Relaxed structures from a DFT study of the bcc Mo(110) / 35.6 O atoms per nm² / bcc Mo(110) junction

They can include metastable forms and reference structures, such as a clean host or a free molecule. Learned potentials proposed many of the starting structures, and made any amorphous part.

The stack (Mo84O20), relaxed in r2SCAN under constraints:
104
Lattice="7.7178 0 0 2.5726 7.2764 0 0 0 39" pbc="T T F"
Mo 3.859 0 6.5
Mo 1.286 0.91 6.5
Mo 6.432 1.819 6.5
Mo 3.859 2.729 6.5
Mo 1.286 3.638 6.5
Mo 6.432 4.548 6.5
Mo 3.859 5.457 6.5
Mo 9.004 6.367 6.5
Mo 0 0 8.728
Mo 5.145 0.91 8.728
Mo 2.573 1.819 8.728
Mo 7.718 2.729 8.728
Mo 5.145 3.638 8.728
Mo 2.573 4.548 8.728
Mo 7.718 5.457 8.728
Mo 5.145 6.367 8.728
Mo 3.863 0.001 10.943
Mo 1.286 0.908 10.947
Mo 6.429 1.818 10.949
Mo 9.009 6.362 10.943
Mo 3.856 2.726 10.956
Mo 9.001 3.637 10.954
Mo 6.433 4.542 10.95
Mo 3.863 5.457 10.95
Mo 5.176 0.871 13.188
Mo 2.597 1.794 13.184
Mo 7.733 2.705 13.205
Mo 5.174 3.6 13.198
Mo 2.597 4.508 13.202
Mo 7.735 5.43 13.192
Mo 5.172 6.337 13.18
Mo 2.596 7.259 13.195
Mo 1.372 0.823 15.445
Mo 3.95 2.548 15.413
Mo 1.304 3.501 15.413
Mo 3.998 5.374 15.373
Mo 9.085 6.277 15.427
Mo 6.519 7.157 15.426
Mo 6.514 1.706 15.489
Mo 6.489 4.404 15.487
O 7.453 0.373 16.612
O 2.353 4.991 16.642
O 7.469 5.836 16.576
O 4.873 6.778 16.599
O 4.701 3.989 16.688
O 4.828 1.256 16.814
O 2.35 2.416 16.754
O 7.383 3.178 16.863
Mo 3.066 3.92 18.194
O 6.568 1.522 18.942
O 9.142 4.079 18.935
O 6.713 6.617 18.949
Mo 4.853 0.988 18.962
O 3.67 2.369 19.032
Mo 7.434 3.245 19.018
O 4.275 4.979 18.996
Mo 6.078 4.964 19.727
O 5.052 0.859 21.062
O 7.718 2.729 21.083
O 5.197 3.688 21.184
O 7.585 5.361 21.184
O 2.536 1.761 21.306
O 2.545 4.531 21.324
O 10.262 7.199 21.259
Mo 0.892 1.337 22.37
Mo 6.042 2.317 22.411
Mo 8.581 4.125 22.447
Mo 8.539 6.846 22.387
Mo 3.481 0.515 22.512
Mo 3.494 3.235 22.467
Mo 5.974 5.107 22.544
Mo 3.424 5.934 22.521
Mo 7.342 0.436 24.675
Mo 4.778 1.318 24.665
Mo 2.197 2.25 24.697
Mo 7.354 3.151 24.657
Mo 4.787 4.05 24.721
Mo 2.214 4.986 24.672
Mo 7.366 5.883 24.713
Mo 4.77 6.813 24.724
Mo 3.509 0.396 26.937
Mo 0.931 1.32 26.931
Mo 6.087 2.215 26.938
Mo 3.508 3.127 26.922
Mo 8.654 4.036 26.941
Mo 6.087 4.941 26.939
Mo 3.515 5.863 26.936
Mo 8.658 6.769 26.922
Mo 7.371 0.399 29.156
Mo 4.799 1.308 29.156
Mo 2.226 2.218 29.156
Mo 7.371 3.127 29.156
Mo 4.799 4.037 29.156
Mo 2.226 4.947 29.156
Mo 7.371 5.856 29.156
Mo 4.799 6.766 29.156
Mo 3.512 0.399 31.384
Mo 0.94 1.308 31.384
Mo 6.085 2.218 31.384
Mo 3.512 3.127 31.384
Mo 8.657 4.037 31.384
Mo 6.085 4.947 31.384
Mo 3.512 5.856 31.384
Mo 8.657 6.766 31.384

The stack (Mo84O20), relaxed in r2SCAN under constraints:
104
Lattice="7.7178 0 0 2.5726 7.2764 0 0 0 39" pbc="T T F"
Mo 3.859 0 6.5
Mo 1.286 0.91 6.5
Mo 6.432 1.819 6.5
Mo 3.859 2.729 6.5
Mo 1.286 3.638 6.5
Mo 6.432 4.548 6.5
Mo 3.859 5.457 6.5
Mo 9.004 6.367 6.5
Mo 0 0 8.728
Mo 5.145 0.91 8.728
Mo 2.573 1.819 8.728
Mo 7.718 2.729 8.728
Mo 5.145 3.638 8.728
Mo 2.573 4.548 8.728
Mo 7.718 5.457 8.728
Mo 5.145 6.367 8.728
Mo 1.286 0.903 10.95
Mo 3.863 2.727 10.949
Mo 1.295 3.627 10.943
Mo 6.43 4.554 10.949
Mo 3.863 5.455 10.949
Mo 3.854 0.006 10.956
Mo 6.433 1.816 10.95
Mo 8.996 6.369 10.95
Mo 5.149 0.889 13.198
Mo 2.593 1.792 13.234
Mo 7.73 2.698 13.171
Mo 5.164 3.616 13.184
Mo 2.598 4.526 13.171
Mo 7.739 5.427 13.178
Mo 5.166 6.356 13.199
Mo 2.589 7.25 13.182
Mo 6.459 1.681 15.387
Mo 6.481 4.438 15.402
Mo 3.976 5.382 15.389
Mo 9.089 6.281 15.401
Mo 1.338 0.829 15.456
Mo 3.91 2.65 15.455
Mo 1.314 3.593 15.476
Mo 6.541 7.117 15.564
O 2.263 2.251 16.615
O 7.289 0.39 16.722
O 7.378 3.087 16.666
O 4.917 4.171 16.724
O 2.343 4.984 16.665
O 4.83 1.371 16.76
O 4.812 6.816 16.762
Mo 8.322 4.597 17.742
Mo 5.921 5.644 17.98
Mo 8.138 7.211 17.979
O 6.747 4.238 19.032
O 9.187 5.963 19.031
O 6.538 7.123 19.011
O 6.675 1.424 19.21
O 4.146 5.092 19.211
O 1.429 3.431 19.329
Mo 7.391 2.735 20.078
Mo 2.671 4.854 20.077
O 6.113 3.135 21.465
O 8.217 4.742 21.543
O 2.717 6.19 21.466
O 0.743 1.919 21.607
O 3.083 3.573 21.607
O 5.059 0.646 22.765
O 5.417 6.357 22.767
Mo 6.813 1.73 22.903
Mo 1.405 3.464 22.91
Mo 6.582 4.645 22.86
Mo 3.811 5.064 22.903
Mo 8.856 6.254 22.859
Mo 1.624 0.656 22.988
Mo 3.982 2.322 22.987
Mo 5.298 0.638 25.048
Mo 5.296 3.387 25.029
Mo 5.346 6.127 25.045
Mo 2.752 7.047 25.026
Mo 2.708 1.622 25.088
Mo 7.838 2.508 25.077
Mo 2.734 4.358 25.075
Mo 7.89 5.208 25.117
Mo 1.445 0.663 27.308
Mo 6.584 1.559 27.291
Mo 4.034 2.496 27.306
Mo 1.457 3.389 27.34
Mo 6.597 4.307 27.308
Mo 4.046 5.222 27.292
Mo 9.172 6.127 27.308
Mo 6.591 7.044 27.273
Mo 5.313 0.666 29.527
Mo 2.741 1.575 29.527
Mo 7.886 2.485 29.527
Mo 5.313 3.394 29.527
Mo 2.741 4.304 29.527
Mo 7.886 5.214 29.527
Mo 5.313 6.123 29.527
Mo 2.741 7.033 29.527
Mo 1.454 0.666 31.755
Mo 6.6 1.575 31.755
Mo 4.027 2.485 31.755
Mo 1.454 3.394 31.755
Mo 6.6 4.304 31.755
Mo 4.027 5.214 31.755
Mo 9.172 6.123 31.755
Mo 6.599 7.033 31.755

The stack (Mo85O20), relaxed in r2SCAN under constraints:
105
Lattice="7.7178 0 0 2.5726 7.2764 0 0 0 39" pbc="T T F"
Mo 3.859 0 6.5
Mo 1.286 0.91 6.5
Mo 6.432 1.819 6.5
Mo 3.859 2.729 6.5
Mo 1.286 3.638 6.5
Mo 6.432 4.548 6.5
Mo 3.859 5.457 6.5
Mo 9.004 6.367 6.5
Mo 0 0 8.728
Mo 5.145 0.91 8.728
Mo 2.573 1.819 8.728
Mo 7.718 2.729 8.728
Mo 5.145 3.638 8.728
Mo 2.573 4.548 8.728
Mo 7.718 5.457 8.728
Mo 5.145 6.367 8.728
Mo 1.286 0.902 10.949
Mo 3.864 2.726 10.948
Mo 1.295 3.627 10.943
Mo 6.43 4.555 10.95
Mo 3.854 0.007 10.957
Mo 6.433 1.816 10.951
Mo 3.863 5.455 10.95
Mo 8.996 6.369 10.951
Mo 5.15 0.888 13.199
Mo 2.592 1.793 13.234
Mo 7.73 2.698 13.171
Mo 5.164 3.615 13.185
Mo 2.598 4.526 13.171
Mo 7.739 5.428 13.178
Mo 5.166 6.356 13.201
Mo 2.589 7.25 13.182
Mo 6.463 1.684 15.39
Mo 6.477 4.434 15.401
Mo 3.973 5.38 15.392
Mo 9.094 6.284 15.4
Mo 1.34 0.828 15.455
Mo 3.909 2.648 15.454
Mo 1.311 3.598 15.481
Mo 6.542 7.115 15.567
O 2.264 2.249 16.611
O 7.292 0.389 16.722
O 7.377 3.092 16.671
O 4.917 4.168 16.724
O 2.34 4.987 16.67
O 4.836 1.367 16.752
O 4.814 6.809 16.754
Mo 8.317 4.606 17.755
Mo 5.92 5.635 17.99
Mo 8.147 7.209 17.989
O 6.527 7.139 18.983
O 6.768 4.244 19.061
O 9.174 5.945 19.06
O 6.695 1.438 19.162
O 4.127 5.078 19.163
O 1.447 3.406 19.296
Mo 7.413 2.709 20.072
Mo 2.688 4.826 20.073
O 6.053 2.856 21.537
O 3.006 6.158 21.536
O 0.666 1.784 21.614
O 3.237 3.602 21.615
O 8.399 4.492 21.596
O 5.684 0.078 21.738
O 5.749 5.582 21.74
Mo 6.64 1.437 22.941
Mo 1.577 3.223 22.938
Mo 6.74 4.28 22.941
Mo 4.147 5.131 22.941
Mo 9.156 5.988 22.94
Mo 6.637 6.986 22.891
Mo 1.509 0.52 22.999
Mo 4.152 2.388 22.998
Mo 2.868 1.395 25.133
Mo 5.429 3.213 25.142
Mo 2.872 6.865 25.141
Mo 5.439 0.488 25.18
Mo 8.002 2.315 25.176
Mo 2.862 4.137 25.175
Mo 8.008 5.039 25.18
Mo 5.44 5.945 25.178
Mo 1.594 0.466 27.41
Mo 6.742 1.377 27.394
Mo 4.17 2.287 27.411
Mo 1.602 3.188 27.39
Mo 6.747 4.109 27.417
Mo 4.169 5.014 27.395
Mo 9.309 5.919 27.416
Mo 6.735 6.844 27.408
Mo 5.455 0.466 29.63
Mo 2.883 1.376 29.63
Mo 8.028 2.285 29.63
Mo 5.455 3.195 29.63
Mo 2.883 4.104 29.63
Mo 8.028 5.014 29.63
Mo 5.455 5.923 29.63
Mo 2.883 6.833 29.63
Mo 1.596 0.466 31.858
Mo 6.742 1.376 31.858
Mo 4.169 2.285 31.858
Mo 1.596 3.195 31.858
Mo 6.742 4.104 31.858
Mo 4.169 5.014 31.858
Mo 9.314 5.923 31.858
Mo 6.742 6.833 31.858

The stack (Mo85O20, net moment 1.6 μB), relaxed in r2SCAN under constraints:
105
Lattice="7.7178 0 0 2.5726 7.2764 0 0 0 39" pbc="T T F"
Mo 3.859 0 6.5
Mo 1.286 0.91 6.5
Mo 6.432 1.819 6.5
Mo 3.859 2.729 6.5
Mo 1.286 3.638 6.5
Mo 6.432 4.548 6.5
Mo 3.859 5.457 6.5
Mo 9.004 6.367 6.5
Mo 0 0 8.728
Mo 5.145 0.91 8.728
Mo 2.573 1.819 8.728
Mo 7.718 2.729 8.728
Mo 5.145 3.638 8.728
Mo 2.573 4.548 8.728
Mo 7.718 5.457 8.728
Mo 5.145 6.367 8.728
Mo 1.285 0.898 10.942
Mo 6.438 1.815 10.95
Mo 3.862 2.728 10.944
Mo 8.998 6.366 10.946
Mo 3.856 0.006 10.967
Mo 1.294 3.631 10.956
Mo 6.425 4.555 10.951
Mo 3.863 5.455 10.956
Mo 5.151 0.881 13.186
Mo 2.594 1.795 13.229
Mo 7.724 2.7 13.153
Mo 5.162 3.62 13.175
Mo 2.591 4.53 13.167
Mo 7.723 5.438 13.201
Mo 5.151 6.355 13.21
Mo 2.593 7.251 13.199
Mo 1.309 0.839 15.439
Mo 6.434 1.774 15.389
Mo 3.853 2.643 15.359
Mo 6.446 4.478 15.384
Mo 9.103 6.31 15.401
Mo 1.293 3.628 15.467
Mo 4.044 5.348 15.473
Mo 6.524 7.12 15.605
O 2.249 2.276 16.565
O 7.284 0.448 16.694
O 4.821 1.477 16.727
O 7.334 3.155 16.677
O 2.356 4.995 16.665
O 4.761 6.865 16.769
Mo 8.288 4.689 17.715
Mo 5.597 0.001 17.915
Mo 5.798 5.719 18.103
O 6.534 7.24 18.898
O 4.188 5.119 18.952
O 9.167 6.032 18.99
O 6.773 1.482 19.087
O 6.8 4.341 19.102
O 1.467 3.457 19.177
Mo 7.506 2.755 19.966
Mo 2.671 4.914 20.067
O 0.879 1.955 21.501
O 6.238 2.903 21.523
O 3.457 6.38 21.53
O 3.529 3.761 21.569
O 8.735 4.667 21.555
O 6.107 0.103 21.663
O 3.544 1.011 21.665
O 6.134 5.56 21.659
Mo 7.761 0.463 22.83
Mo 2.619 2.292 22.848
Mo 5.229 4.143 22.828
Mo 7.777 5.954 22.823
Mo 5.18 6.861 22.814
Mo 5.184 1.396 22.85
Mo 7.818 3.227 22.927
Mo 2.644 5.019 22.935
Mo 3.863 0.581 25.075
Mo 1.286 1.483 25.1
Mo 6.434 2.398 25.089
Mo 3.862 3.306 25.098
Mo 9 4.225 25.128
Mo 6.427 5.134 25.086
Mo 3.867 6.04 25.101
Mo 9.005 6.952 25.088
Mo 7.699 0.614 27.336
Mo 5.124 1.518 27.337
Mo 2.554 2.426 27.335
Mo 7.692 3.341 27.341
Mo 5.123 4.244 27.34
Mo 2.551 5.162 27.343
Mo 7.694 6.072 27.343
Mo 5.125 6.975 27.342
Mo 3.838 0.612 29.561
Mo 1.265 1.521 29.561
Mo 6.41 2.431 29.561
Mo 3.838 3.341 29.561
Mo 8.983 4.25 29.561
Mo 6.41 5.16 29.561
Mo 3.838 6.069 29.561
Mo 8.983 6.979 29.561
Mo 7.696 0.612 31.789
Mo 5.124 1.521 31.789
Mo 2.551 2.431 31.789
Mo 7.696 3.341 31.789
Mo 5.124 4.25 31.789
Mo 2.551 5.16 31.789
Mo 7.696 6.069 31.789
Mo 5.124 6.979 31.789

The stack (Mo85O20), relaxed in r2SCAN under constraints:
105
Lattice="7.7178 0 0 2.5726 7.2764 0 0 0 39" pbc="T T F"
Mo 3.859 0 6.5
Mo 1.286 0.91 6.5
Mo 6.432 1.819 6.5
Mo 3.859 2.729 6.5
Mo 1.286 3.638 6.5
Mo 6.432 4.548 6.5
Mo 3.859 5.457 6.5
Mo 9.004 6.367 6.5
Mo 0 0 8.728
Mo 5.145 0.91 8.728
Mo 2.573 1.819 8.728
Mo 7.718 2.729 8.728
Mo 5.145 3.638 8.728
Mo 2.573 4.548 8.728
Mo 7.718 5.457 8.728
Mo 5.145 6.367 8.728
Mo 1.292 3.63 10.942
Mo 6.434 4.553 10.942
Mo 8.997 6.366 10.942
Mo 3.857 0.003 10.964
Mo 1.289 0.909 10.952
Mo 6.432 1.816 10.964
Mo 3.858 2.726 10.952
Mo 3.863 5.456 10.964
Mo 5.155 0.881 13.184
Mo 2.592 1.794 13.225
Mo 7.727 2.713 13.165
Mo 5.149 3.615 13.206
Mo 2.585 4.535 13.165
Mo 7.74 5.43 13.2
Mo 5.172 6.351 13.184
Mo 2.594 7.268 13.204
Mo 1.274 0.824 15.371
Mo 6.472 1.728 15.375
Mo 3.937 2.708 15.37
Mo 6.513 4.483 15.43
Mo 3.932 5.388 15.375
Mo 9.038 6.267 15.43
Mo 1.333 3.566 15.489
Mo 6.469 7.222 15.544
O 7.275 0.414 16.698
O 4.785 1.436 16.726
O 7.39 3.083 16.677
O 4.902 4.194 16.698
O 2.347 4.971 16.675
O 4.767 6.882 16.727
Mo 8.302 4.63 17.739
Mo 5.884 5.68 17.95
Mo 8.12 7.259 17.95
O 6.488 7.197 18.917
O 6.745 4.313 19.044
O 9.122 5.992 19.044
O 6.678 1.493 19.113
O 4.084 5.114 19.114
O 1.429 3.434 19.276
Mo 7.376 2.759 20.049
Mo 2.657 4.878 20.049
O 5.987 2.814 21.528
O 3.066 6.204 21.529
O 8.338 1.812 21.577
O 3.227 3.655 21.578
O 8.388 4.506 21.613
O 3.235 0.878 21.724
O 5.813 5.445 21.709
O 8.362 7.247 21.708
Mo 7.438 0.321 22.868
Mo 4.884 1.27 22.894
Mo 2.323 2.165 22.902
Mo 4.932 4.007 22.868
Mo 7.467 5.81 22.872
Mo 4.889 6.731 22.896
Mo 7.504 3.077 22.986
Mo 2.311 4.862 22.986
Mo 3.549 0.438 25.114
Mo 0.973 1.344 25.149
Mo 6.121 2.255 25.142
Mo 3.554 3.168 25.147
Mo 6.118 4.989 25.135
Mo 3.552 5.896 25.143
Mo 8.694 6.811 25.136
Mo 8.688 4.086 25.182
Mo 7.389 0.471 27.385
Mo 4.816 1.378 27.387
Mo 2.246 2.282 27.382
Mo 7.382 3.2 27.392
Mo 4.812 4.104 27.385
Mo 2.24 5.02 27.391
Mo 7.382 5.934 27.388
Mo 4.814 6.833 27.386
Mo 3.527 0.47 29.609
Mo 0.954 1.38 29.609
Mo 6.099 2.289 29.609
Mo 3.527 3.199 29.609
Mo 8.672 4.108 29.609
Mo 6.099 5.018 29.609
Mo 3.527 5.927 29.609
Mo 8.672 6.837 29.609
Mo 7.385 0.47 31.837
Mo 4.813 1.38 31.837
Mo 2.24 2.289 31.837
Mo 7.385 3.199 31.837
Mo 4.813 4.108 31.837
Mo 2.24 5.018 31.837
Mo 7.385 5.927 31.837
Mo 4.813 6.837 31.837

One of the parted halves (Mo45O12), relaxed in r2SCAN with the first 16 atoms held:
57
Lattice="7.7178 0 0 2.5726 7.2764 0 0 0 39" pbc="T T F"
Mo 3.859 0 6.5
Mo 1.286 0.91 6.5
Mo 6.432 1.819 6.5
Mo 3.859 2.729 6.5
Mo 1.286 3.638 6.5
Mo 6.432 4.548 6.5
Mo 3.859 5.457 6.5
Mo 9.004 6.367 6.5
Mo 0 0 8.728
Mo 5.145 0.91 8.728
Mo 2.573 1.819 8.728
Mo 7.718 2.729 8.728
Mo 5.145 3.638 8.728
Mo 2.573 4.548 8.728
Mo 7.718 5.457 8.728
Mo 5.145 6.367 8.728
Mo 1.28 0.902 10.945
Mo 6.433 1.813 10.949
Mo 3.859 2.721 10.949
Mo 8.995 6.366 10.945
Mo 9.003 3.638 10.953
Mo 6.423 4.554 10.951
Mo 3.857 5.462 10.956
Mo 6.433 7.272 10.974
Mo 7.723 2.711 13.148
Mo 5.172 0.875 13.209
Mo 2.593 1.792 13.206
Mo 5.169 3.635 13.163
Mo 2.576 4.536 13.163
Mo 7.725 5.452 13.218
Mo 5.149 6.379 13.189
Mo 2.588 7.262 13.218
Mo 3.848 2.662 15.336
Mo 1.223 0.838 15.424
Mo 6.395 1.771 15.413
Mo 1.279 3.58 15.352
Mo 6.468 4.498 15.37
Mo 3.988 5.369 15.437
Mo 9.127 6.242 15.544
Mo 6.535 7.134 15.597
O 2.296 2.356 16.642
O 4.796 1.516 16.734
O 7.348 3.181 16.67
O 4.746 6.937 16.717
O 7.26 0.465 16.775
Mo 2.917 4.125 17.485
Mo 8.15 4.757 17.768
Mo 5.617 0.022 17.986
Mo 5.691 5.845 18.06
O 4.009 5.078 18.637
O 3.856 0.039 18.866
O 1.312 3.237 18.979
O 8.873 6.03 19.113
O 6.551 4.402 19.176
O 6.54 1.454 19.3
Mo 7.426 2.88 19.836
O 7.61 2.868 21.505

One of the parted halves (Mo40O8), relaxed in r2SCAN with the first 16 atoms held:
48
Lattice="7.7178 0 0 2.5726 7.2764 0 0 0 39" pbc="T T F"
Mo 3.838 0.612 29.561
Mo 1.265 1.521 29.561
Mo 6.41 2.431 29.561
Mo 3.838 3.341 29.561
Mo 8.983 4.25 29.561
Mo 6.41 5.16 29.561
Mo 3.838 6.069 29.561
Mo 8.983 6.979 29.561
Mo 7.696 0.612 31.789
Mo 5.124 1.521 31.789
Mo 2.551 2.431 31.789
Mo 7.696 3.341 31.789
Mo 5.124 4.25 31.789
Mo 2.551 5.16 31.789
Mo 7.696 6.069 31.789
Mo 5.124 6.979 31.789
O 6.13 0.091 21.682
O 3.558 1.001 21.682
O 0.985 1.91 21.682
O 6.131 2.82 21.682
O 3.558 3.729 21.682
O 8.703 4.639 21.682
O 6.13 5.548 21.682
O 3.558 6.458 21.682
Mo 7.766 0.506 22.841
Mo 5.194 1.416 22.841
Mo 2.621 2.325 22.841
Mo 7.767 3.235 22.841
Mo 5.194 4.144 22.841
Mo 2.622 5.054 22.841
Mo 7.766 5.963 22.841
Mo 5.194 6.873 22.841
Mo 3.865 0.576 25.09
Mo 1.292 1.486 25.09
Mo 6.437 2.395 25.09
Mo 3.864 3.305 25.09
Mo 9.01 4.214 25.09
Mo 6.437 5.124 25.09
Mo 3.864 6.034 25.09
Mo 9.01 6.943 25.09
Mo 7.699 0.605 27.34
Mo 5.127 1.515 27.34
Mo 2.554 2.424 27.34
Mo 7.7 3.334 27.34
Mo 5.127 4.244 27.34
Mo 2.554 5.153 27.34
Mo 7.699 6.063 27.34
Mo 5.127 6.972 27.34

One of the parted halves (Mo45O16), relaxed in r2SCAN with the first 16 atoms held:
61
Lattice="7.7178 0 0 2.5726 7.2764 0 0 0 39" pbc="T T F"
Mo 3.859 0 6.5
Mo 1.286 0.91 6.5
Mo 6.432 1.819 6.5
Mo 3.859 2.729 6.5
Mo 1.286 3.638 6.5
Mo 6.432 4.548 6.5
Mo 3.859 5.457 6.5
Mo 9.004 6.367 6.5
Mo 0 0 8.728
Mo 5.145 0.91 8.728
Mo 2.573 1.819 8.728
Mo 7.718 2.729 8.728
Mo 5.145 3.638 8.728
Mo 2.573 4.548 8.728
Mo 7.718 5.457 8.728
Mo 5.145 6.367 8.728
Mo 1.287 0.902 10.947
Mo 3.864 2.726 10.948
Mo 1.296 3.628 10.942
Mo 3.856 0.007 10.957
Mo 6.435 1.817 10.95
Mo 6.431 4.555 10.95
Mo 3.865 5.454 10.951
Mo 8.996 6.368 10.952
Mo 5.151 0.888 13.201
Mo 2.591 1.795 13.23
Mo 7.728 2.701 13.169
Mo 5.167 3.615 13.189
Mo 2.598 4.525 13.174
Mo 7.741 5.423 13.179
Mo 5.167 6.353 13.199
Mo 2.587 7.249 13.181
Mo 1.332 0.843 15.43
Mo 6.47 1.691 15.402
Mo 6.469 4.429 15.413
Mo 3.978 5.384 15.39
Mo 9.103 6.28 15.399
Mo 3.91 2.662 15.451
Mo 1.291 3.604 15.5
Mo 6.575 7.119 15.554
O 2.266 2.242 16.584
O 7.267 0.388 16.745
O 4.83 1.364 16.738
O 7.362 3.095 16.7
O 4.901 4.183 16.745
O 2.332 4.981 16.677
O 4.833 6.85 16.712
Mo 8.333 4.579 17.792
Mo 5.889 5.749 17.998
Mo 8.159 7.182 17.977
O 9.207 5.986 19.046
O 6.535 7.171 19.002
O 1.654 3.48 19.091
O 6.708 4.263 19.091
O 4.251 5.611 19.184
O 6.257 1.374 19.296
Mo 2.825 4.711 19.865
Mo 5.893 2.889 20.113
O 4.129 3.199 20.183
O 2.524 5.072 21.47
O 6.542 2.837 21.657

One of the parted halves (Mo40O4), relaxed in r2SCAN with the first 16 atoms held:
44
Lattice="7.7178 0 0 2.5726 7.2764 0 0 0 39" pbc="T T F"
Mo 3.838 0.612 29.561
Mo 1.265 1.521 29.561
Mo 6.41 2.431 29.561
Mo 3.838 3.341 29.561
Mo 8.983 4.25 29.561
Mo 6.41 5.16 29.561
Mo 3.838 6.069 29.561
Mo 8.983 6.979 29.561
Mo 7.696 0.612 31.789
Mo 5.124 1.521 31.789
Mo 2.551 2.431 31.789
Mo 7.696 3.341 31.789
Mo 5.124 4.25 31.789
Mo 2.551 5.16 31.789
Mo 7.696 6.069 31.789
Mo 5.124 6.979 31.789
O 3.537 1.162 21.714
O 6.859 1.843 21.73
O 3.448 3.937 21.72
O 6.074 5.668 21.716
Mo 5.188 1.467 22.749
Mo 5.109 4.275 22.812
Mo 2.555 2.496 22.9
Mo 7.711 3.248 22.911
Mo 7.702 5.929 22.939
Mo 5.141 7.055 22.881
Mo 7.776 0.507 22.988
Mo 2.501 5.196 22.979
Mo 3.829 0.599 25.063
Mo 1.253 1.506 25.11
Mo 6.41 2.437 25.069
Mo 3.842 3.3 25.065
Mo 8.991 4.26 25.123
Mo 6.423 5.145 25.084
Mo 3.856 6.019 25.121
Mo 8.981 7.002 25.097
Mo 7.696 0.617 27.323
Mo 5.123 1.524 27.341
Mo 2.556 2.427 27.329
Mo 7.696 3.346 27.341
Mo 5.132 4.238 27.346
Mo 2.558 5.159 27.319
Mo 7.694 6.077 27.334
Mo 5.13 6.975 27.332

One of the parted halves (Mo45O15), relaxed in r2SCAN with the first 16 atoms held:
60
Lattice="7.7178 0 0 2.5726 7.2764 0 0 0 39" pbc="T T F"
Mo 3.859 0 6.5
Mo 1.286 0.91 6.5
Mo 6.432 1.819 6.5
Mo 3.859 2.729 6.5
Mo 1.286 3.638 6.5
Mo 6.432 4.548 6.5
Mo 3.859 5.457 6.5
Mo 9.004 6.367 6.5
Mo 0 0 8.728
Mo 5.145 0.91 8.728
Mo 2.573 1.819 8.728
Mo 7.718 2.729 8.728
Mo 5.145 3.638 8.728
Mo 2.573 4.548 8.728
Mo 7.718 5.457 8.728
Mo 5.145 6.367 8.728
Mo 6.435 1.821 10.949
Mo 3.865 2.724 10.947
Mo 1.297 3.636 10.944
Mo 3.861 5.453 10.949
Mo 8.996 6.373 10.947
Mo 3.86 0.006 10.951
Mo 1.29 0.904 10.963
Mo 6.427 4.555 10.959
Mo 5.15 0.889 13.209
Mo 2.592 1.791 13.228
Mo 7.73 2.71 13.179
Mo 5.166 3.612 13.187
Mo 2.596 4.531 13.158
Mo 7.741 5.429 13.176
Mo 5.152 6.35 13.21
Mo 2.582 7.265 13.166
Mo 3.949 5.424 15.348
Mo 1.296 0.844 15.428
Mo 6.441 1.685 15.392
Mo 6.479 4.455 15.402
Mo 9.112 6.251 15.411
Mo 3.863 2.734 15.492
Mo 1.296 3.626 15.451
Mo 6.593 7.139 15.54
O 2.233 2.265 16.583
O 7.285 0.388 16.738
O 7.37 3.108 16.663
O 4.847 4.215 16.714
O 4.842 6.863 16.701
O 4.818 1.404 16.751
Mo 8.274 4.603 17.779
Mo 8.198 7.177 17.929
Mo 5.879 5.747 17.984
O 9.247 5.934 18.945
O 1.627 3.477 19.046
O 6.565 7.155 18.968
O 6.63 4.211 19.092
O 4.235 5.561 19.164
O 6.293 1.333 19.301
Mo 2.847 4.613 19.858
Mo 5.887 2.835 20.124
O 4.1 3.126 20.223
O 2.454 5.056 21.423
O 6.577 2.807 21.65

One of the parted halves (Mo40O5), relaxed in r2SCAN with the first 16 atoms held:
45
Lattice="7.7178 0 0 2.5726 7.2764 0 0 0 39" pbc="T T F"
Mo 3.838 0.612 29.561
Mo 1.265 1.521 29.561
Mo 6.41 2.431 29.561
Mo 3.838 3.341 29.561
Mo 8.983 4.25 29.561
Mo 6.41 5.16 29.561
Mo 3.838 6.069 29.561
Mo 8.983 6.979 29.561
Mo 7.696 0.612 31.789
Mo 5.124 1.521 31.789
Mo 2.551 2.431 31.789
Mo 7.696 3.341 31.789
Mo 5.124 4.25 31.789
Mo 2.551 5.16 31.789
Mo 7.696 6.069 31.789
Mo 5.124 6.979 31.789
O 3.524 1.112 21.724
O 6.844 1.83 21.714
O 3.484 3.833 21.711
O 8.617 4.722 21.72
O 6.058 5.653 21.714
Mo 5.198 1.412 22.762
Mo 7.794 3.238 22.757
Mo 5.095 4.284 22.814
Mo 2.582 2.421 22.929
Mo 2.53 5.161 22.888
Mo 7.689 6.032 22.933
Mo 5.132 7.001 22.89
Mo 7.77 0.501 23.015
Mo 3.823 0.602 25.092
Mo 1.246 1.511 25.101
Mo 6.409 2.433 25.065
Mo 3.852 3.308 25.069
Mo 8.997 4.263 25.091
Mo 6.439 5.138 25.067
Mo 9.001 6.997 25.099
Mo 3.868 6.026 25.151
Mo 7.69 0.62 27.332
Mo 5.124 1.522 27.338
Mo 2.549 2.436 27.328
Mo 7.696 3.342 27.338
Mo 2.559 5.16 27.324
Mo 7.692 6.072 27.331
Mo 5.125 6.971 27.323
Mo 5.133 4.234 27.353
